Relaxed surfaces of TaWV (I4mm)

Miller indices refer to the conventional cell with roughly a = 3.1 Å, c = 9.5 Å. A slab's termination, or an adsorbate's site, needn't be the most stable one. Unless it was free, the lattice is the bulk crystal's, which may come from another functional.

A (110) slab with H added as an adsorbate (HTa12V12W12), relaxed in RPBE with the first 18 atoms held:
37
Lattice="-6.7484 4.7969 0 -6.7484 -4.7969 0 0 0 21.6484" pbc="T T F"
W -6.748 -1.734 6.285
Ta -8.998 -0.074 6.258
Ta -4.499 -0.074 6.258
W -8.998 3.063 6.285
W -4.499 3.063 6.285
Ta -6.748 4.722 6.258
V -8.998 -3.149 6.353
V -4.499 -3.149 6.353
V -6.748 1.648 6.353
V -6.748 -3.184 8.434
Ta -11.247 -0.03 8.436
Ta -6.748 -0.03 8.436
Ta -2.249 -0.03 8.436
V -8.998 1.613 8.434
V -4.499 1.613 8.434
W -8.998 -1.691 8.456
W -4.499 -1.691 8.456
W -6.748 3.106 8.456
V -9.002 -3.185 10.707
V -4.497 -3.187 10.723
W -6.75 -1.694 10.698
Ta -8.997 -0.033 10.716
Ta -4.494 -0.023 10.701
V -6.746 1.61 10.71
W -8.998 3.109 10.696
W -4.497 3.108 10.688
Ta -6.752 4.766 10.713
V -6.783 -3.16 12.799
V -8.943 1.636 12.79
V -4.49 1.643 12.784
W -9.01 -1.729 12.864
W -4.486 -1.745 12.875
Ta -11.257 -0.075 12.911
Ta -6.739 -0.086 12.896
Ta -2.256 -0.071 12.893
W -6.746 3.06 12.866
H -5.239 -3.207 13.924

A (110) slab with H added as an adsorbate (HTa12V12W12), relaxed in RPBE with the first 18 atoms held:
37
Lattice="-6.7484 4.7969 0 -6.7484 -4.7969 0 0 0 21.6484" pbc="T T F"
W -6.748 -1.734 6.285
Ta -8.998 -0.074 6.258
Ta -4.499 -0.074 6.258
W -8.998 3.063 6.285
W -4.499 3.063 6.285
Ta -6.748 4.722 6.258
V -8.998 -3.149 6.353
V -4.499 -3.149 6.353
V -6.748 1.648 6.353
V -6.748 -3.184 8.434
Ta -11.247 -0.03 8.436
Ta -6.748 -0.03 8.436
Ta -2.249 -0.03 8.436
V -8.998 1.613 8.434
V -4.499 1.613 8.434
W -8.998 -1.691 8.456
W -4.499 -1.691 8.456
W -6.748 3.106 8.456
V -9.005 -3.185 10.718
V -4.497 -3.185 10.717
W -6.745 -1.697 10.69
Ta -8.991 -0.028 10.711
Ta -4.511 -0.027 10.706
V -6.745 1.612 10.705
W -9 3.115 10.697
W -4.502 3.109 10.694
Ta -6.744 4.769 10.705
V -6.738 -3.188 12.821
V -8.986 1.673 12.788
V -4.521 1.659 12.792
W -8.993 -1.744 12.861
W -4.519 -1.739 12.87
Ta -11.185 -0.063 12.884
Ta -6.747 -0.065 12.879
Ta -2.292 -0.059 12.893
W -6.739 3.121 12.895
H -0.515 -0.048 13.884

A (110) slab with H added as an adsorbate (HTa12V12W12), relaxed in RPBE with the first 18 atoms held:
37
Lattice="-6.7484 4.7969 0 -6.7484 -4.7969 0 0 0 21.6484" pbc="T T F"
W -6.748 -1.734 6.285
Ta -8.998 -0.074 6.258
Ta -4.499 -0.074 6.258
W -8.998 3.063 6.285
W -4.499 3.063 6.285
Ta -6.748 4.722 6.258
V -8.998 -3.149 6.353
V -4.499 -3.149 6.353
V -6.748 1.648 6.353
V -6.748 -3.184 8.434
Ta -11.247 -0.03 8.436
Ta -6.748 -0.03 8.436
Ta -2.249 -0.03 8.436
V -8.998 1.613 8.434
V -4.499 1.613 8.434
W -8.998 -1.691 8.456
W -4.499 -1.691 8.456
W -6.748 3.106 8.456
V -9.002 -3.184 10.72
V -4.495 -3.184 10.72
W -6.748 -1.689 10.685
Ta -8.995 -0.029 10.711
Ta -4.502 -0.029 10.711
V -6.748 1.605 10.697
W -8.993 3.112 10.698
W -4.503 3.112 10.698
Ta -6.748 4.771 10.699
V -6.748 -3.163 12.803
V -8.986 1.655 12.789
V -4.511 1.655 12.789
W -8.997 -1.728 12.867
W -4.5 -1.728 12.867
Ta -11.234 -0.06 12.9
Ta -6.748 -0.066 12.876
Ta -2.263 -0.06 12.9
W -6.748 3.095 12.89
H -6.748 4.768 13.881

A (110) slab with OH added as an adsorbate (HOTa12V12W12), relaxed in RPBE with the first 18 atoms held:
38
Lattice="-6.7484 4.7969 0 -6.7484 -4.7969 0 0 0 21.6484" pbc="T T F"
W -6.748 -1.734 6.285
Ta -8.998 -0.074 6.258
Ta -4.499 -0.074 6.258
W -8.998 3.063 6.285
W -4.499 3.063 6.285
Ta -6.748 4.722 6.258
V -8.998 -3.149 6.353
V -4.499 -3.149 6.353
V -6.748 1.648 6.353
V -6.748 -3.184 8.434
Ta -11.247 -0.03 8.436
Ta -6.748 -0.03 8.436
Ta -2.249 -0.03 8.436
V -8.998 1.613 8.434
V -4.499 1.613 8.434
W -8.998 -1.691 8.456
W -4.499 -1.691 8.456
W -6.748 3.106 8.456
V -9.007 -3.181 10.738
V -4.497 -3.185 10.705
W -6.757 -1.69 10.694
Ta -8.993 -0.02 10.693
Ta -4.499 -0.035 10.731
V -6.745 1.606 10.705
W -8.989 3.1 10.682
W -4.505 3.105 10.699
Ta -6.754 4.764 10.707
V -6.7 -3.167 12.772
V -8.97 1.625 12.79
V -4.583 1.67 12.845
W -4.503 -1.78 12.852
W -8.987 -1.703 12.901
Ta -11.25 -0.075 12.878
Ta -6.759 -0.08 12.896
Ta -2.266 -0.126 12.929
W -6.757 3.077 12.874
O -3.004 1.47 14.231
H -3.078 1.526 15.197

A (110) slab with OH added as an adsorbate (HOTa12V12W12), relaxed in RPBE with the first 18 atoms held:
38
Lattice="-6.7484 4.7969 0 -6.7484 -4.7969 0 0 0 21.6484" pbc="T T F"
W -6.748 -1.734 6.285
Ta -8.998 -0.074 6.258
Ta -4.499 -0.074 6.258
W -8.998 3.063 6.285
W -4.499 3.063 6.285
Ta -6.748 4.722 6.258
V -8.998 -3.149 6.353
V -4.499 -3.149 6.353
V -6.748 1.648 6.353
V -6.748 -3.184 8.434
Ta -11.247 -0.03 8.436
Ta -6.748 -0.03 8.436
Ta -2.249 -0.03 8.436
V -8.998 1.613 8.434
V -4.499 1.613 8.434
W -8.998 -1.691 8.456
W -4.499 -1.691 8.456
W -6.748 3.106 8.456
V -9 -3.185 10.716
V -4.487 -3.188 10.714
W -6.742 -1.694 10.73
Ta -8.994 -0.033 10.708
Ta -4.496 -0.032 10.719
V -6.76 1.613 10.702
W -8.99 3.106 10.685
W -4.511 3.104 10.679
Ta -6.757 4.767 10.706
W -9.082 -1.744 12.845
V -8.982 1.63 12.801
V -4.518 1.651 12.782
V -6.742 -3.182 12.87
W -4.405 -1.752 12.87
Ta -11.255 -0.071 12.874
Ta -2.233 -0.067 12.9
Ta -6.759 -0.039 12.928
W -6.762 3.063 12.866
O -6.152 -1.669 14.259
H -6.127 -1.748 15.226

A (110) slab with OH added as an adsorbate (HOTa12V12W12), relaxed in RPBE with the first 18 atoms held:
38
Lattice="-6.7484 4.7969 0 -6.7484 -4.7969 0 0 0 21.6484" pbc="T T F"
W -6.748 -1.734 6.285
Ta -8.998 -0.074 6.258
Ta -4.499 -0.074 6.258
W -8.998 3.063 6.285
W -4.499 3.063 6.285
Ta -6.748 4.722 6.258
V -8.998 -3.149 6.353
V -4.499 -3.149 6.353
V -6.748 1.648 6.353
V -6.748 -3.184 8.434
Ta -11.247 -0.03 8.436
Ta -6.748 -0.03 8.436
Ta -2.249 -0.03 8.436
V -8.998 1.613 8.434
V -4.499 1.613 8.434
W -8.998 -1.691 8.456
W -4.499 -1.691 8.456
W -6.748 3.106 8.456
V -8.998 -3.182 10.729
V -4.507 -3.189 10.708
W -6.756 -1.69 10.702
Ta -8.998 -0.011 10.674
Ta -4.493 -0.035 10.723
V -6.74 1.608 10.708
W -8.998 3.088 10.671
W -4.491 3.106 10.702
Ta -6.754 4.762 10.723
V -6.726 -3.143 12.817
V -8.998 1.603 12.786
V -4.522 1.654 12.817
W -4.509 -1.763 12.862
W -8.998 -1.624 12.911
Ta -2.249 -0.179 12.926
Ta -11.248 -0.074 12.892
Ta -6.747 -0.074 12.892
W -6.738 3.034 12.862
O -2.249 1.489 14.276
H -2.249 1.539 15.247

A (110) slab with OH added as an adsorbate (HOTa12V12W12), relaxed in RPBE with the first 18 atoms held:
38
Lattice="-6.7484 4.7969 0 -6.7484 -4.7969 0 0 0 21.6484" pbc="T T F"
W -6.748 -1.734 6.285
Ta -8.998 -0.074 6.258
Ta -4.499 -0.074 6.258
W -8.998 3.063 6.285
W -4.499 3.063 6.285
Ta -6.748 4.722 6.258
V -8.998 -3.149 6.353
V -4.499 -3.149 6.353
V -6.748 1.648 6.353
V -6.748 -3.184 8.434
Ta -11.247 -0.03 8.436
Ta -6.748 -0.03 8.436
Ta -2.249 -0.03 8.436
V -8.998 1.613 8.434
V -4.499 1.613 8.434
W -8.998 -1.691 8.456
W -4.499 -1.691 8.456
W -6.748 3.106 8.456
V -9.013 -3.184 10.709
V -4.483 -3.184 10.709
W -6.748 -1.685 10.694
Ta -8.98 -0.028 10.714
Ta -4.517 -0.028 10.714
V -6.748 1.628 10.705
W -9.006 3.11 10.684
W -4.491 3.11 10.684
Ta -6.748 4.777 10.709
V -6.748 -3.105 12.765
W -9.02 -1.73 12.837
W -4.477 -1.73 12.837
V -8.995 1.661 12.778
V -4.502 1.661 12.778
W -6.748 3.093 12.822
Ta -11.253 -0.056 12.884
Ta -2.243 -0.056 12.884
Ta -6.748 -0.09 13.223
O -6.748 0.001 15.15
H -6.748 -0.643 15.872

A (103) slab with H added as an adsorbate (HTa8V8W8), relaxed in RPBE with the first 12 atoms held:
25
Lattice="6.3624 0 0 -1.5906 6.7661 0 0 0 21.7664" pbc="T T F"
W 0 2.211 6.306
W 3.181 2.211 6.306
Ta 1.591 4.47 6.307
Ta 4.772 4.47 6.307
V 1.591 0.04 6.402
V 4.772 0.04 6.402
Ta 1.591 2.25 8.51
Ta 4.772 2.25 8.51
W 1.591 6.706 8.455
W 4.772 6.706 8.455
V 0 4.552 8.556
V 3.181 4.552 8.556
W 1.589 4.451 10.746
Ta 1.591 0.009 10.77
Ta 4.768 0.012 10.769
V 0.001 2.29 10.794
V 3.177 2.288 10.794
W 4.771 4.454 10.754
V 0 0.12 12.931
V 3.177 0.126 12.934
W 1.587 2.193 12.911
W 4.77 2.176 12.896
Ta -0.002 4.48 13.01
Ta 3.177 4.48 13.005
H 4.767 5.333 14.015

A (103) slab with H added as an adsorbate (HTa8V8W8), relaxed in RPBE with the first 12 atoms held:
25
Lattice="6.3624 0 0 -1.5906 6.7661 0 0 0 21.7664" pbc="T T F"
Ta 0 4.498 6.3
Ta 3.181 4.498 6.3
V 0 0.119 6.35
V 3.181 0.119 6.35
W 1.591 2.208 6.372
W 4.772 2.208 6.372
Ta 1.591 0.007 8.501
Ta 4.772 0.007 8.501
V 0 2.308 8.455
V 3.181 2.308 8.455
W 1.591 4.463 8.556
W 4.772 4.463 8.556
Ta 4.774 2.274 10.749
Ta 1.588 2.272 10.75
V -0.001 4.529 10.751
V 3.181 4.532 10.765
W 1.59 6.718 10.803
W 4.773 6.717 10.803
V 1.592 0.063 12.867
V 4.771 0.064 12.877
W -0.002 2.201 12.979
W 3.184 2.172 12.964
Ta 1.582 4.464 13.002
Ta 4.775 4.469 13.004
H 3.181 5.303 13.992

A (103) slab with H added as an adsorbate (HTa8V8W8), relaxed in RPBE with the first 12 atoms held:
25
Lattice="6.3624 0 0 -1.5906 6.7661 0 0 0 21.7664" pbc="T T F"
W 0 2.211 6.306
W 3.181 2.211 6.306
Ta 1.591 4.47 6.307
Ta 4.772 4.47 6.307
V 1.591 0.04 6.402
V 4.772 0.04 6.402
Ta 1.591 2.25 8.51
Ta 4.772 2.25 8.51
W 1.591 6.706 8.455
W 4.772 6.706 8.455
V 0 4.552 8.556
V 3.181 4.552 8.556
Ta 1.59 0.014 10.766
Ta 4.77 0.012 10.771
V -0.004 2.281 10.795
V 3.183 2.284 10.795
W 1.591 4.454 10.751
W 4.768 4.456 10.751
W 1.596 2.224 12.9
W 4.767 2.174 12.908
V 0.027 0.109 12.958
V 3.151 0.114 12.957
Ta -0.015 4.489 12.984
Ta 3.192 4.471 12.994
H -0.004 6.25 13.959

A (103) slab with OH added as an adsorbate (HOTa8V8W8), relaxed in RPBE with the first 12 atoms held:
26
Lattice="6.3624 0 0 -1.5906 6.7661 0 0 0 21.7664" pbc="T T F"
W 0 2.211 6.306
W 3.181 2.211 6.306
Ta 1.591 4.47 6.307
Ta 4.772 4.47 6.307
V 1.591 0.04 6.402
V 4.772 0.04 6.402
Ta 1.591 2.25 8.51
Ta 4.772 2.25 8.51
W 1.591 6.706 8.455
W 4.772 6.706 8.455
V 0 4.552 8.556
V 3.181 4.552 8.556
W 4.768 4.452 10.736
Ta 1.588 0.01 10.772
Ta 4.771 0.011 10.775
V -0.002 2.295 10.787
V 3.18 2.297 10.788
W 1.589 4.46 10.768
V 0.004 0.126 12.91
W 1.594 2.168 12.879
W 4.761 2.203 12.921
V 3.173 0.172 12.962
Ta -0.053 4.483 13.02
Ta 3.219 4.487 13.03
O 1.574 5.323 14.312
H 1.565 5.444 15.274

A (103) slab with OH added as an adsorbate (HOTa8V8W8), relaxed in RPBE with the first 12 atoms held:
26
Lattice="6.3624 0 0 -1.5906 6.7661 0 0 0 21.7664" pbc="T T F"
Ta 0 4.498 6.3
Ta 3.181 4.498 6.3
V 0 0.119 6.35
V 3.181 0.119 6.35
W 1.591 2.208 6.372
W 4.772 2.208 6.372
Ta 1.591 0.007 8.501
Ta 4.772 0.007 8.501
V 0 2.308 8.455
V 3.181 2.308 8.455
W 1.591 4.463 8.556
W 4.772 4.463 8.556
Ta 1.595 2.279 10.744
Ta 4.769 2.276 10.74
V 3.178 4.531 10.742
V 0 4.545 10.78
W 1.592 6.721 10.813
W 4.771 6.72 10.81
V 4.786 0.056 12.84
V 1.574 0.123 12.92
W 0.005 2.165 12.943
W 3.175 2.218 12.99
Ta 1.623 4.479 13.028
Ta 4.728 4.476 13.024
O -0.008 5.306 14.308
H -0.013 5.428 15.271

A (103) slab with OH added as an adsorbate (HOTa8V8W8), relaxed in RPBE with the first 12 atoms held:
26
Lattice="6.3624 0 0 -1.5906 6.7661 0 0 0 21.7664" pbc="T T F"
W 0 2.211 6.306
W 3.181 2.211 6.306
Ta 1.591 4.47 6.307
Ta 4.772 4.47 6.307
V 1.591 0.04 6.402
V 4.772 0.04 6.402
Ta 1.591 2.25 8.51
Ta 4.772 2.25 8.51
W 1.591 6.706 8.455
W 4.772 6.706 8.455
V 0 4.552 8.556
V 3.181 4.552 8.556
W 1.588 4.459 10.746
Ta 1.59 0.005 10.777
Ta 4.772 0.009 10.755
V 0 2.281 10.802
V 3.179 2.284 10.796
W 4.772 4.455 10.752
W 4.782 2.17 12.916
W 1.575 2.25 12.875
V 3.217 0.07 12.978
V 6.327 0.078 12.983
Ta 0.005 4.471 13.028
Ta 3.179 4.478 12.965
O 0 6.384 14.259
H 0.008 6.474 15.226
